Relaxed crystal structures

Bi2O2Te (I4/mmm), relaxed in r2SCANh:
{"group": "I4/mmm", "cell": {"a": 3.976, "c": 12.741}, "sites": [["Bi", "4e", 0, 0, 0.3457], ["O", "4d", 0, 0.5, 0.25], ["Te", "2a", 0, 0, 0]]}

Li2SrBi2 (P4/nmm), relaxed in r2SCAN+rVV10:
{"group": "P4/nmm", "origin": 2, "cell": {"a": 4.689, "c": 12.101}, "sites": [["Li", "2a", 0.75, 0.25, 0], ["Li", "2c", 0.25, 0.25, 0.3598], ["Sr", "2c", 0.25, 0.25, 0.7591], ["Bi", "2b", 0.75, 0.25, 0.5], ["Bi", "2c", 0.25, 0.25, 0.1385]]}

Sr2MgBi2 (Cmc21), relaxed in r2SCAN+rVV10:
{"group": "Cmc2_1", "cell": {"a": 4.859, "b": 18.161, "c": 7.992}, "sites": [["Sr", "4a", 0, 0.0269, 0], ["Sr", "4a", 0, 0.2022, 0.3255], ["Mg", "4a", 0, 0.4048, 0.1578], ["Bi", "4a", 0, 0.1724, 0.7495], ["Bi", "4a", 0, 0.4345, 0.7862]]}

Ca2MgBi2 (Cmc21), relaxed in r2SCAN+rVV10:
{"group": "Cmc2_1", "cell": {"a": 4.724, "b": 17.618, "c": 7.434}, "sites": [["Ca", "4a", 0, 0.0226, 0], ["Ca", "4a", 0, 0.1984, 0.3179], ["Mg", "4a", 0, 0.4012, 0.1693], ["Bi", "4a", 0, 0.1777, 0.7754], ["Bi", "4a", 0, 0.4327, 0.7794]]}

LaTl2Bi2 (Cmcm), relaxed in r2SCAN+rVV10:
{"group": "Cmcm", "cell": {"a": 4.591, "b": 30.333, "c": 4.578}, "sites": [["La", "4c", 0, 0.164, 0.25], ["Tl", "4c", 0, 0.5506, 0.25], ["Tl", "4c", 0, 0.9508, 0.25], ["Bi", "4c", 0, 0.3681, 0.25], ["Bi", "4c", 0, 0.75, 0.25]]}

Ba2PbBi2 (Immm), relaxed in r2SCAN+rVV10:
{"group": "Immm", "cell": {"a": 4.956, "b": 7.57, "c": 10.281}, "sites": [["Ba", "4i", 0, 0, 0.2842], ["Pb", "2b", 0, 0.5, 0.5], ["Bi", "4g", 0, 0.2929, 0]]}

K2PbBi2 (C2/m), relaxed in r2SCAN+rVV10:
{"group": "C2/m", "cell": {"a": 12.758, "b": 5.723, "c": 11.536, "beta": 116.16}, "sites": [["K", "4i", 0.0024, 0, 0.1753], ["K", "4i", 0.1694, 0, 0.593], ["Pb", "4i", 0.2873, 0, 0.152], ["Bi", "4i", 0.3642, 0, 0.9311], ["Bi", "4i", 0.4675, 0, 0.6132]]}

Sr2CdBi2 (Cmc21), relaxed in r2SCAN+rVV10:
{"group": "Cmc2_1", "cell": {"a": 4.865, "b": 18.22, "c": 7.88}, "sites": [["Sr", "4a", 0, 0.0235, 0], ["Sr", "4a", 0, 0.2025, 0.3306], ["Cd", "4a", 0, 0.4064, 0.1635], ["Bi", "4a", 0, 0.1738, 0.7641], ["Bi", "4a", 0, 0.431, 0.7821]]}
